Relaxed structures: R-3m RbHoO2(0001) on I4/mmm Ba2SnO4(001)

10 cells of RbHoO2(0001) on 6 of Ba2SnO4(001), with [1-540] along [2-10]; the film is strained by +2.1% and −1.8% in the plane and −0.1% along its normal. The learned potential PET-MAD placed the film on the substrate, for up to three pairs of terminations. DFT then relaxed up to 6 Å on each side of the interface, with the rest of the substrate held and the rest of the film rigid, and the same atoms of each slab alone.

The interface (36 Ba, 30 Ho, 132 O, 30 Rb and 18 Sn atoms), relaxed in r2SCAN+rVV10:
246
Lattice="4.1438 8.2876 0 -8.2876 8.2876 0 0 0 53.76" pbc="T T F"
O -0.004 0.003 7.198
O -4.148 4.147 7.198
O -0.004 4.147 7.198
O -4.148 8.291 7.198
O -0.004 8.291 7.198
O -4.148 12.435 7.198
Ba -2.071 2.072 7.296
Ba -6.215 6.216 7.296
Ba -2.071 6.216 7.296
Ba 2.072 6.216 7.296
Ba -6.215 10.36 7.296
Ba -2.071 10.36 7.296
O -0.002 2.074 9.24
O -2.075 4.144 9.24
Sn -0.004 4.145 9.237
O 2.069 4.144 9.24
O -4.146 6.217 9.24
O -0.002 6.217 9.24
O -6.219 8.288 9.24
Sn -4.147 8.289 9.237
O -2.075 8.288 9.24
Sn -0.004 8.289 9.237
O 2.069 8.288 9.24
Sn 4.14 8.289 9.237
O -4.146 10.361 9.24
O -0.002 10.361 9.24
Sn -4.147 12.432 9.237
O -2.075 12.432 9.24
Sn -0.004 12.433 9.237
O -4.146 14.505 9.24
Ba -2.076 6.215 11.182
Ba 2.067 6.215 11.182
Ba -6.22 10.359 11.182
Ba -2.076 10.359 11.182
Ba 2.068 10.359 11.182
Ba -2.076 14.503 11.182
O -0.001 0.005 11.306
O -4.145 4.149 11.306
O -0.001 4.149 11.306
O -4.145 8.293 11.306
O -0.001 8.293 11.306
O -4.145 12.436 11.306
O -2.072 2.072 13.803
O -6.216 6.216 13.803
O -2.072 6.216 13.803
O 2.072 6.216 13.803
O -6.216 10.36 13.803
O -2.072 10.36 13.803
Ba 0 0 13.927
Ba -4.144 4.144 13.927
Ba 0 4.144 13.927
Ba -4.144 8.288 13.927
Ba 0 8.288 13.927
Ba -4.144 12.431 13.927
Sn -2.072 2.072 15.874
O 0 2.072 15.874
O -2.072 4.144 15.874
O 2.072 4.144 15.874
Sn -6.216 6.216 15.874
O -4.144 6.216 15.874
Sn -2.072 6.216 15.874
O 0 6.216 15.874
Sn 2.072 6.216 15.874
O -6.216 8.288 15.874
O -2.072 8.288 15.874
O 2.072 8.288 15.874
Sn -6.216 10.36 15.874
O -4.144 10.36 15.874
Sn -2.072 10.36 15.874
O 0 10.36 15.874
O -2.072 12.431 15.874
O -4.144 14.503 15.874
Ba 0 0 17.82
Ba -4.144 4.144 17.82
Ba 0 4.144 17.82
Ba -4.144 8.288 17.82
Ba 0 8.288 17.82
Ba -4.144 12.431 17.82
O -2.072 2.072 17.944
O -6.216 6.216 17.944
O -2.072 6.216 17.944
O 2.072 6.216 17.944
O -6.216 10.36 17.944
O -2.072 10.36 17.944
O 0.011 4.136 20.419
O -8.238 8.26 20.445
O -0.034 8.306 20.434
Ba -2.079 2.078 20.549
O -4.147 8.289 20.499
O -4.103 12.41 20.484
O -0.039 12.452 20.474
Ba -6.203 6.207 20.594
Ba -2.096 6.235 20.57
Ba 2.094 6.199 20.554
Ba -6.187 10.336 20.577
Ba -2.084 10.37 20.591
O 2.076 8.283 22.436
O 0.005 2.062 22.487
O -2.067 4.145 22.471
Sn 0.004 4.139 22.474
O 0.004 6.217 22.478
Sn 0.004 8.294 22.494
O 0.003 10.366 22.519
O -6.212 12.424 22.493
O -4.138 14.491 22.537
Sn -4.139 16.56 22.511
Sn -4.14 4.153 22.553
O -4.14 6.218 22.572
O -6.213 8.282 22.59
Sn -4.139 8.287 22.59
O -2.066 8.288 22.563
O -4.139 10.354 22.581
Sn -4.139 12.419 22.567
O -2.067 12.429 22.625
Ba -2.042 2.058 24.379
Ba -1.99 6.19 24.448
Ba 2.03 6.223 24.398
O -0.003 4.142 24.507
O 0.069 8.281 24.531
Ba -2.011 10.339 24.519
Ba -6.29 10.383 24.473
Ba -2.098 14.514 24.527
O -4.057 4.124 24.6
O -4.125 8.28 24.643
O 4.07 8.292 24.552
O -4.212 12.444 24.617
Rb -2.84 3.319 27.631
Rb -3.66 6.605 27.639
Rb 2.256 8.262 27.609
Rb -4.375 9.873 27.627
Rb -5.148 13.18 27.614
O -4.215 4.66 29.414
O 1.613 6.316 29.374
O -5.035 7.966 29.407
O 0.77 9.636 29.39
O -5.848 11.276 29.384
O -0.176 0.469 29.507
O -1.021 3.785 29.495
O -1.854 7.098 29.485
O -2.662 10.414 29.494
O -3.48 13.729 29.509
Ho 0.947 4.359 30.465
Ho -5.686 6.014 30.516
Ho 0.121 7.673 30.468
Ho -6.515 9.332 30.492
Ho -0.71 10.985 30.502
Ho -1.507 1.886 30.631
Ho -2.332 5.198 30.638
Ho -3.161 8.508 30.646
Ho -3.993 11.823 30.644
Ho -4.825 15.142 30.636
O 0.447 2.457 31.669
O -2.938 3.259 31.733
O -0.379 5.767 31.659
O -3.761 6.577 31.74
O -7.018 7.423 31.688
O 2.029 8.229 31.721
O -1.211 9.072 31.672
O -4.591 9.889 31.731
O -2.045 12.387 31.69
O -5.427 13.201 31.72
Rb -0.16 0.519 33.794
Rb -0.989 3.834 33.794
Rb -4.304 4.663 33.794
Rb 1.497 6.321 33.794
Rb -1.818 7.15 33.794
Rb -5.133 7.978 33.794
Rb 0.668 9.636 33.794
Rb -2.647 10.465 33.794
Rb -5.962 11.293 33.794
Rb -3.475 13.78 33.794
O -1.537 1.896 35.893
O 0.949 4.382 35.893
O -2.366 5.211 35.893
O -5.681 6.04 35.893
O 3.436 6.869 35.893
O 0.12 7.697 35.893
O -3.195 8.526 35.893
O -6.51 9.355 35.893
O -0.708 11.012 35.893
O -4.023 11.841 35.893
Ho 0.392 2.453 37.029
Ho -2.923 3.282 37.029
Ho -0.437 5.768 37.029
Ho -3.752 6.597 37.029
Ho -7.067 7.426 37.029
Ho 2.05 8.255 37.029
Ho -1.265 9.083 37.029
Ho -4.58 9.912 37.029
Ho -2.094 12.398 37.029
Ho -5.409 13.227 37.029
O -0.165 0.524 38.165
O -0.994 3.839 38.165
O -4.309 4.668 38.165
O 1.493 6.326 38.165
O -1.823 7.154 38.165
O -5.138 7.983 38.165
O 0.664 9.641 38.165
O -2.651 10.469 38.165
O -5.966 11.298 38.165
O -3.48 13.784 38.165
Rb -1.542 1.901 40.264
Rb 0.945 4.387 40.264
Rb -2.37 5.216 40.264
Rb -5.686 6.044 40.264
Rb 3.431 6.873 40.264
Rb 0.116 7.702 40.264
Rb -3.199 8.531 40.264
Rb -6.514 9.36 40.264
Rb -0.713 11.017 40.264
Rb -4.028 11.846 40.264
O -2.919 3.31 42.314
O -3.748 6.625 42.314
O 2.053 8.283 42.314
O -4.577 9.94 42.314
O -5.405 13.255 42.314
O 0.33 2.463 42.365
O -0.499 5.778 42.365
O -7.129 7.436 42.365
O -1.327 9.093 42.365
O -2.156 12.408 42.365
Ho -4.348 4.684 43.438
Ho 1.454 6.341 43.438
Ho -5.177 7.999 43.438
Ho 0.625 9.656 43.438
Ho -6.005 11.314 43.438
Ho -0.178 0.548 43.587
Ho -1.007 3.863 43.587
Ho -1.836 7.178 43.587
Ho -2.664 10.493 43.587
Ho -3.493 13.808 43.587
O 0.955 4.44 44.577
O -5.676 6.097 44.577
O 0.126 7.755 44.577
O -6.504 9.412 44.577
O -0.703 11.07 44.577
O -1.652 1.913 44.683
O -2.481 5.228 44.683
O 3.321 6.885 44.683
O -3.309 8.543 44.683
O -4.138 11.858 44.683
Rb -3.114 3.285 46.52
Rb -3.943 6.6 46.52
Rb 1.859 8.258 46.52
Rb -4.772 9.915 46.52
Rb -5.6 13.23 46.52

The strained slab of R-3m RbHoO2(0001) alone (30 Ho, 60 O and 30 Rb atoms), relaxed in r2SCAN+rVV10:
120
Lattice="4.1438 8.2876 0 -8.2876 8.2876 0 0 0 32" pbc="T T F"
Rb -2.747 3.275 6.598
Rb -3.57 6.592 6.598
Rb 2.224 8.248 6.598
Rb -4.408 9.905 6.598
Rb -5.23 13.223 6.598
O -4.195 4.658 8.36
O 1.606 6.315 8.36
O -5.024 7.972 8.36
O 0.777 9.63 8.36
O -5.853 11.288 8.36
O -0.182 0.469 8.471
O -1.011 3.784 8.471
O -1.839 7.099 8.472
O -2.668 10.414 8.471
O -3.497 13.729 8.472
Ho 0.948 4.358 9.458
Ho -5.682 6.016 9.458
Ho 0.12 7.673 9.46
Ho -6.511 9.331 9.459
Ho -0.71 10.988 9.459
Ho -1.505 1.882 9.613
Ho -2.333 5.197 9.613
Ho -3.162 8.512 9.613
Ho -3.991 11.827 9.612
Ho -4.82 15.142 9.613
O 0.448 2.45 10.644
O -0.38 5.765 10.645
O -7.011 7.423 10.645
O -1.21 9.08 10.645
O -2.038 12.395 10.644
O -2.939 3.259 10.7
O -3.767 6.574 10.7
O 2.034 8.232 10.701
O -4.596 9.889 10.7
O -5.425 13.204 10.7
Rb -0.162 0.524 12.768
Rb -0.991 3.84 12.768
Rb -4.306 4.668 12.768
Rb 1.495 6.326 12.768
Rb -1.82 7.155 12.768
Rb -5.135 7.983 12.768
Rb 0.666 9.641 12.768
Rb -2.649 10.47 12.768
Rb -5.964 11.298 12.768
Rb -3.477 13.785 12.768
O -1.539 1.901 14.867
O 0.947 4.387 14.867
O -2.368 5.216 14.867
O -5.683 6.045 14.867
O 3.434 6.874 14.867
O 0.118 7.702 14.867
O -3.197 8.531 14.867
O -6.512 9.36 14.867
O -0.71 11.017 14.867
O -4.025 11.846 14.867
Ho 0.39 2.458 16.003
Ho -2.925 3.287 16.003
Ho -0.439 5.773 16.003
Ho -3.754 6.602 16.003
Ho -7.069 7.431 16.003
Ho 2.048 8.26 16.003
Ho -1.267 9.088 16.003
Ho -4.583 9.917 16.003
Ho -2.096 12.403 16.003
Ho -5.411 13.232 16.003
O -0.167 0.529 17.139
O -0.996 3.844 17.139
O -4.311 4.673 17.139
O 1.49 6.331 17.139
O -1.825 7.159 17.139
O -5.14 7.988 17.139
O 0.662 9.646 17.139
O -2.653 10.474 17.139
O -5.968 11.303 17.139
O -3.482 13.789 17.139
Rb -1.544 1.906 19.238
Rb 0.943 4.392 19.238
Rb -2.372 5.221 19.238
Rb -5.688 6.049 19.238
Rb 3.429 6.878 19.238
Rb 0.114 7.707 19.238
Rb -3.201 8.536 19.238
Rb -6.516 9.365 19.238
Rb -0.715 11.022 19.238
Rb -4.03 11.851 19.238
O 0.328 2.468 21.339
O -2.921 3.315 21.288
O -0.501 5.783 21.339
O -3.75 6.63 21.288
O -7.131 7.441 21.339
O 2.051 8.288 21.288
O -1.329 9.098 21.339
O -4.579 9.945 21.288
O -2.158 12.413 21.339
O -5.407 13.26 21.288
Ho -4.35 4.689 22.412
Ho 1.451 6.346 22.412
Ho -5.179 8.004 22.412
Ho 0.623 9.661 22.412
Ho -6.007 11.319 22.412
Ho -0.18 0.553 22.561
Ho -1.009 3.868 22.561
Ho -1.837 7.183 22.561
Ho -2.666 10.498 22.561
Ho -3.495 13.813 22.561
O 0.953 4.445 23.551
O -5.678 6.102 23.551
O 0.124 7.76 23.551
O -6.506 9.417 23.551
O -0.705 11.075 23.551
O -1.654 1.918 23.657
O -2.483 5.233 23.657
O 3.319 6.89 23.657
O -3.311 8.548 23.657
O -4.14 11.863 23.657
Rb -3.116 3.29 25.494
Rb -3.945 6.605 25.494
Rb 1.857 8.263 25.494
Rb -4.774 9.92 25.494
Rb -5.602 13.235 25.494
